Relaxed structures from a DFT study of an O vacancy near the interface of amorphous Al2O3 on amorphous In3GaZn2O8

They can include metastable forms and reference structures, such as a clean host or a free molecule. Learned potentials proposed many of the starting structures, and made any amorphous part.

A periodic cell (Al104Ga20In60O315Zn40, charge +2), relaxed in HSE06:
539
Lattice="11 11 0 -11 11 0 0 0 26.1985" pbc="T T T"
O 7.552 9.478 0.238
O 0.321 10.044 0.23
O 0.343 21.103 0.199
O -3.467 9.468 0.287
In -2.768 3.54 0.392
O -5.586 7.155 0.364
In -2.722 14.536 0.385
In 2.58 3.781 0.642
O 5.547 7.176 0.614
Zn -7.423 11.37 0.729
In 2.568 14.726 0.664
Zn -4.078 11.249 0.808
Zn 6.936 11.23 0.795
Zn 3.62 11.323 0.784
O -1.809 5.206 0.983
Ga -5.297 5.316 0.978
O -1.754 16.191 1.034
In 3.474 7.457 1.113
O 1.315 7.696 1.148
In -1.607 9.098 1.091
O 6.043 14.242 1.101
Ga -5.251 16.296 1.064
In 3.424 18.478 1.091
O 1.298 18.743 1.116
In -1.611 20.105 1.088
O -5.012 14.23 1.155
O 3.871 5.228 1.425
In 0.079 6.008 1.401
O 3.85 16.223 1.398
In 0.105 17.026 1.421
Zn 0.062 2.425 1.597
Zn 0.059 13.405 1.636
O -1.808 2.275 1.694
O -7.734 9.699 1.716
O -1.811 13.264 1.712
O 3.278 9.657 1.762
Zn -9.668 9.745 1.949
O 3.323 13.025 1.921
O -7.716 13.051 1.9
Zn 1.341 9.7 1.967
O 1.029 4.008 2.247
O 1.059 14.96 2.281
O -1.533 7.486 2.401
O -5.15 11.134 2.431
O 5.869 11.151 2.419
O -1.53 18.5 2.401
O -2.137 10.503 2.587
O 8.861 10.513 2.58
O -10.138 11.814 2.57
O 0.877 11.786 2.579
Zn -2.558 5.744 2.706
O -4.502 5.753 2.668
In 5.393 13.153 2.737
Zn -2.53 16.733 2.735
In -5.646 13.132 2.769
O -4.468 16.677 2.769
O -7.082 7.286 3.121
O 3.915 7.253 3.171
Zn 4.124 5.165 3.435
Zn 4.129 16.174 3.396
Zn -2.114 2.71 3.533
Ga -0.665 11.084 3.508
Ga 10.331 11.1 3.503
Ga 2.364 12.53 3.48
Ga -8.65 12.553 3.474
Zn -2.128 13.706 3.545
O 0.566 6.499 3.617
O 0.25 9.432 3.645
In 4.244 9.42 3.609
In -6.74 9.47 3.555
O 0.583 17.504 3.598
O 0.254 20.453 3.629
O 7.172 12.965 3.945
O -1.577 4.508 3.997
O -3.842 12.957 3.956
O -1.557 15.491 4.026
Ga -0.8 7.728 4.115
In 7.25 10.705 4.149
O 4.752 14.51 4.145
Ga -0.79 18.735 4.108
O -4.872 8.941 4.178
O 6.131 8.935 4.2
In -3.745 10.704 4.156
O -6.276 14.492 4.185
In 0.641 4.439 4.303
Zn 2.307 7.084 4.302
O 3.497 11.312 4.31
O -7.482 11.357 4.285
In 0.652 15.434 4.306
Zn 2.333 18.102 4.292
O -0.967 1.479 4.627
In -4.586 6.919 4.569
In 6.428 6.904 4.593
O -0.965 12.472 4.622
O 2.663 5.255 4.85
O 2.681 16.266 4.818
O 1.759 2.585 4.885
O 1.775 13.573 4.883
O -2.474 7.14 4.99
O -2.46 18.14 4.995
O -8.052 8.707 5.218
O 2.926 8.671 5.255
Zn 1.173 9.478 5.398
Zn 1.188 20.492 5.38
O -2.198 10.165 5.599
O 8.794 10.176 5.611
In -4.704 13.879 5.621
In 6.296 13.884 5.601
O -4.161 5.001 5.651
O -4.15 15.99 5.691
O -0.182 8.095 5.906
O -0.164 19.103 5.881
In -2.059 4.986 6.035
Zn -6.69 11.515 6.049
O -4.671 11.494 6
Zn 4.317 11.503 6.049
O 6.335 11.503 5.99
In -2.044 15.973 6.053
In 3.093 3.877 6.247
In 3.09 14.883 6.22
O 0.084 4.85 6.274
O 5.18 6.941 6.289
O -5.836 6.954 6.264
O 0.113 15.856 6.283
Zn 1.131 1.602 6.519
In -1.871 12.04 6.483
In 9.13 12.048 6.49
Zn 1.151 12.57 6.51
O -6.498 13.395 6.631
O 4.502 13.395 6.595
O -2.911 2.95 6.75
In -2.145 8.399 6.828
O -2.902 13.939 6.761
In -2.126 19.405 6.829
O 1.175 10.635 6.892
O -9.846 10.667 6.863
Zn 0.35 6.562 7.066
In 3.865 8.223 7.131
In -7.117 8.269 7.115
Zn 0.369 17.579 7.053
Zn -5.158 5.467 7.29
Zn -5.162 16.448 7.32
O -0.431 2.038 7.502
O -0.409 12.993 7.492
O -1.682 6.406 7.635
O -6.708 10.305 7.625
O 4.329 10.263 7.61
O -1.666 17.412 7.631
O 2.107 13.809 7.74
O 2.101 2.811 7.779
O 1.759 7.728 7.894
O 1.778 18.769 7.851
O -3.845 8.745 7.963
O 7.179 8.77 7.994
In -4.582 10.758 8.011
In 6.433 10.761 7.989
O 4.143 4.701 8.101
O 4.151 15.705 8.061
Ga 0.909 9.441 8.232
Ga 0.921 20.471 8.207
O -2.659 11.544 8.403
O 8.339 11.568 8.428
In -7.019 13.512 8.725
In 3.98 13.518 8.683
O -0.832 20.126 8.749
O -0.838 9.13 8.82
In 7.754 13.775 8.843
O -4.201 4.808 8.905
O 5.934 12.69 8.928
In -3.242 13.745 8.858
O -4.207 15.799 8.936
O -5.074 12.696 8.964
In 0.34 2.978 9.125
In 0.348 13.985 9.092
Zn -2.396 5.592 9.245
O -6.646 8.021 9.208
O 4.36 7.989 9.22
Zn -2.381 16.556 9.223
O -1.581 14.812 9.696
O -1.599 3.834 9.756
In -4.478 8.127 9.841
In 6.523 8.1 9.841
O -9.186 9.64 9.827
O 1.802 9.618 9.844
In 3.924 10.063 9.822
Zn 2.244 18.52 9.803
Zn 2.222 7.464 9.851
In -7.058 10.1 9.874
O 3.269 12.03 9.955
In 4.761 16.223 10.017
In 4.784 5.186 10.063
O -7.761 12.066 10.053
O -4.953 10.143 10.206
In -1.734 11.052 10.178
In 9.22 11.089 10.225
O 6.036 10.117 10.294
Ga -0.899 19.031 10.275
O -0.162 1.289 10.353
O -2.531 7.197 10.405
Ga -0.87 8.037 10.368
O -0.141 12.301 10.355
O 1.784 14.764 10.357
O -2.54 18.164 10.379
O 1.721 3.721 10.464
O 0.485 17.911 10.605
O 0.482 6.872 10.689
Zn -9.525 11.396 10.694
Zn 1.517 11.427 10.656
O -6.445 14.247 10.746
O 4.573 14.268 10.698
O -3.044 12.641 10.895
Zn 5.905 12.718 10.919
O 7.92 12.694 10.934
Zn -5.059 12.684 10.972
O 3.17 17.327 11.037
O 3.164 6.27 11.085
O -5.031 6.5 11.117
O 5.97 6.502 11.154
O -1.15 9.501 11.544
Ga 2.932 13.819 11.547
O -1.192 20.469 11.495
Ga -8.082 13.728 11.592
In 1.376 16.334 11.806
In -1.83 3.015 11.88
In 1.374 5.275 11.913
In -1.77 13.919 11.861
O -7.274 9.504 12.032
O 3.687 9.47 11.975
Zn -3.163 17.322 12.111
Zn -3.183 6.484 12.164
In 4.446 7.446 12.308
In -6.535 7.457 12.296
O 2.1 12.34 12.292
O -9.006 12.282 12.356
O -0.164 14.984 12.399
Zn 5.569 10.292 12.466
O -0.218 3.947 12.589
O -3.07 15.472 12.596
O -3.049 4.622 12.695
O -5.662 12.189 12.725
O 5.282 12.157 12.653
O -4.775 8.496 12.76
O 6.167 8.534 12.811
Zn -5.438 10.302 12.757
O 2.861 15.146 12.814
O 2.837 4.032 12.909
Ga -1.042 19.81 13.234
O -1.061 1.316 13.293
Ga -1.045 8.952 13.324
O -0.95 12.405 13.332
O -2.286 7.585 13.528
O -2.32 18.494 13.463
Ga 0.868 12.439 13.609
Ga 0.749 1.34 13.671
In -8.496 9.431 13.698
In 2.484 9.435 13.662
O 0.673 19.348 13.724
O 0.648 8.355 13.782
O 3.396 7.501 14.034
O 0.887 16.657 13.979
O 3.428 18.466 14.034
O 0.903 5.614 14.084
Al -0.034 15.199 14.12
Al -3.744 4.205 14.229
Ga 5.742 13.024 14.159
O 5.503 14.876 14.214
Al 0 4.153 14.3
Ga -5.07 12.973 14.254
O -5.297 14.823 14.278
Al -3.458 15.163 14.289
Zn 3.892 4.416 14.372
O 7.57 13.448 14.357
Zn 3.68 15.531 14.414
O -3.273 13.37 14.497
In -3.829 8.535 14.612
In 7.166 8.48 14.59
O 6.686 10.594 14.646
O 1.397 10.96 14.569
O -4.578 10.484 14.682
O -9.584 10.943 14.663
O 0.971 13.894 14.733
O 9.493 9.792 14.756
O -1.541 9.915 14.848
In 8.637 11.714 14.784
O 0.87 2.741 14.87
Al 0.794 18.054 14.945
Al 0.793 7.06 14.992
O -1.544 15.461 14.991
In -1.819 12.066 15.236
O -3.698 16.661 15.361
O -3.621 5.523 15.459
O -1.237 4.34 15.552
O -7.871 9.339 15.738
O 3.117 9.396 15.723
O -0.769 18.209 15.837
O 4.11 5.76 15.918
O -0.754 7.211 15.905
Al -7.32 7.582 15.877
O -5.301 7.6 15.941
Al 3.675 7.638 15.863
O 5.669 7.682 15.94
O 5.207 12.54 15.901
Al -1.994 16.911 15.925
O -5.698 12.535 16.012
O 4.084 16.737 15.979
Al -1.956 5.906 16.114
O 1.951 17.851 16.224
O 3.105 3.494 16.303
O 1.974 6.857 16.257
Al -1.185 8.937 16.318
Al -9.093 10.489 16.333
Al 1.87 10.542 16.275
Al -4.775 11.036 16.325
Al 6.18 11.085 16.282
O 3.017 14.54 16.309
Al -1.163 19.914 16.288
Al 5.818 5.841 16.41
Al 1.389 2.6 16.54
Al -5.194 5.803 16.453
Al 1.23 13.664 16.495
O -2.866 8.421 16.63
O 8.122 8.52 16.617
O -0.586 13.085 16.692
Al 2.531 5.199 16.76
O -3.103 11.377 16.829
O 7.853 11.474 16.756
Al 2.394 16.2 16.797
O 0.336 9.715 16.931
O 2.05 12.17 16.898
O -8.799 12.13 17.046
Al -6.398 13.823 17.036
Al 4.544 13.86 16.961
O 0.358 20.653 16.951
O 0.683 15.323 17.092
O 0.926 4.251 17.238
O -5.443 9.782 17.347
O 5.538 9.86 17.347
O 5.804 15.111 17.251
O -5.244 15.174 17.284
O -0.19 2.034 17.369
Al -1.071 3.623 17.375
Al -1.201 14.57 17.445
Al -4.406 8.235 17.483
Al 6.58 8.283 17.481
O -2.084 16.148 17.518
O -2.784 2.904 17.842
O -2.01 5.21 17.757
O -7.066 7.667 17.916
O 3.896 7.802 17.854
O -2.936 13.885 17.855
O -4.332 6.363 17.997
O -4.338 17.426 17.96
Al -3.662 4.429 18.147
Al -3.697 15.459 18.135
O -8.317 10.109 18.196
O 2.621 10.3 18.204
Al 4.124 9.458 18.319
Al 7.926 12.251 18.317
Al -6.782 9.312 18.372
Al -3.078 12.234 18.373
O 2.632 5.405 18.515
O 4.215 13.036 18.453
O 2.581 16.311 18.546
O -6.857 13.043 18.563
Al 0.854 9.673 18.671
Al 2.546 12.164 18.73
Al 0.903 20.565 18.689
Al -8.29 11.832 18.785
O 1.444 13.597 18.878
Al 2.747 7.08 18.97
Al 1.081 4.652 19.104
O -4.556 11.636 19.141
O 6.474 11.646 19.134
Al 1.117 15.384 19.137
Al 2.828 17.95 19.099
Al -0.229 1.792 19.24
O -0.524 3.596 19.225
O 1.362 8.096 19.229
O -4.2 8.553 19.234
O 6.835 8.579 19.232
O -0.795 14.511 19.227
O 1.397 18.957 19.227
O -0.85 9.162 19.25
O -0.759 20.116 19.32
O 0.012 5.95 19.416
O -10.071 11.322 19.357
O 9.285 11.828 19.358
O -1.666 11.924 19.399
O 0.043 16.759 19.484
O 0.804 11.238 19.577
Al -0.105 12.878 19.58
Al -3.804 6.867 19.717
Al -3.773 17.844 19.69
O -3.447 4.683 19.898
Al -1.566 5.136 19.889
O -3.478 15.786 19.882
Al -0.305 18.438 19.936
Al -0.378 7.569 19.96
Al 5.079 12.569 19.967
Al -1.56 16.065 19.998
O -2.061 17.848 20.03
O -2.11 6.888 20.082
O 4.53 9.406 20.12
O -6.44 9.51 20.098
Al -5.908 12.537 20.05
Al -4.66 9.995 20.318
Al 6.359 10.018 20.284
Al 9.435 10.325 20.266
Al -1.531 10.394 20.273
O 3.361 11.922 20.404
O -7.646 11.826 20.49
O 3.445 6.843 20.562
O 3.523 17.778 20.721
O 1.861 4.333 20.788
O -5 6.336 20.907
O 5.943 6.443 20.866
O 0.545 1.974 20.99
O 5.907 13.843 20.981
O -5.085 13.902 20.968
O 1.812 15.342 20.968
O -3.037 10.201 21.052
O 7.943 10.21 21.071
Al 4.819 7.798 21.322
O 0.415 12.91 21.322
Al 6.237 15.597 21.296
Al -4.859 15.696 21.323
O -9.046 9.81 21.418
Al -10.026 11.285 21.383
O -5.335 11.435 21.429
O 5.572 11.391 21.366
Al -7.274 10.302 21.53
Al 3.796 10.53 21.474
Al 0.94 11.202 21.479
O -1.168 4.728 21.582
Al 2.946 5.524 21.601
O 2.087 9.865 21.578
O 0.119 7.508 21.657
O -0.6 10.412 21.746
O 10.405 10.534 21.679
O -1.159 15.658 21.672
Al 2.924 16.485 21.744
O 0.114 18.448 21.659
Al -6.047 7.513 21.764
Al 1.334 3.131 21.995
O -4.824 8.811 21.987
O 6.132 8.826 21.973
Al 1.338 14.107 22.13
O 4.365 4.633 22.189
Al 6.519 12.677 22.317
Al -4.476 12.774 22.292
O 4.325 15.558 22.319
Al 1.696 8.181 22.403
Al 1.642 19.213 22.372
Al 0.064 5.816 22.5
O 3.596 8.269 22.606
O -7.421 8.532 22.572
Al 0.103 16.786 22.564
O 1.846 6.288 22.743
Al -3.438 9.621 22.661
Al 7.515 9.602 22.664
O -2.826 13.331 22.725
O 8.17 13.332 22.678
O -3.809 4.87 22.828
O -3.827 15.884 22.841
O 1.884 17.391 22.849
Al -2.148 4.177 22.968
O 2.704 13.359 23.026
O -8.251 13.528 22.955
Al -2.184 15.128 23.019
O 0.565 4.036 23.261
O 3.973 10.922 23.288
O -7.033 10.995 23.263
O -9.969 11.551 23.283
O 0.659 15.096 23.375
O -2.032 19.95 23.432
Al -0.578 21.067 23.362
O -5.923 6.777 23.55
O -2.032 8.925 23.483
Al -0.548 10.012 23.451
O 7 11.103 23.546
O 0.967 11.384 23.465
Al 4.097 14.314 23.525
Al -6.858 14.462 23.502
O -3.924 11.118 23.611
O -1.234 5.903 23.748
O 5.558 13.341 23.688
O -5.431 13.408 23.689
Al -8.36 11.962 23.805
O -1.208 16.933 23.778
O 0.728 19.92 23.841
O 0.733 8.797 23.88
Al 2.608 11.799 23.892
Al -4.531 5.845 24.13
O 4.982 6.451 24.091
Al 4.117 7.916 24.234
Al -6.911 8.111 24.209
Al -4.469 16.786 24.245
Al 5.398 10.827 24.345
Al -5.598 10.932 24.314
Al -2.518 12.449 24.264
Al 8.585 12.598 24.252
Al -1.8 7.398 24.416
Al -1.789 18.433 24.396
O 9.858 11.378 24.512
O -1.662 3.389 24.596
O -1.192 11.32 24.599
O -1.648 14.4 24.633
O -3.519 7.16 24.798
O 5.353 9.121 24.822
O -5.647 9.224 24.819
O -3.48 18.157 24.822
Al 0.083 3.833 24.928
Al 0.077 14.837 24.996
Al 0.531 0.617 25.335
O 3.969 14.344 25.304
O -7.007 14.426 25.284
O 2.77 19.07 25.324
O 2.79 8.033 25.366
Al 0.507 11.585 25.392
O -4.583 4.694 25.472
O -8.667 11.618 25.468
Al 0.986 8.392 25.638
O 2.33 11.553 25.569
O 7.458 12.827 25.617
Al -5.323 13.64 25.602
Al 5.673 13.591 25.567
O -4.417 15.628 25.583
Al 0.965 19.463 25.605
O -3.558 12.813 25.664
O 0.454 2.329 25.836
O -0.784 7.766 25.798
Al 6.512 8.228 25.825
Al -4.497 8.276 25.787
O -5.834 11.825 25.832
O 5.193 11.768 25.842
O -0.778 18.835 25.769
O 1.004 4.939 25.94
O 0.474 13.314 25.874
O 1.016 15.937 26.002
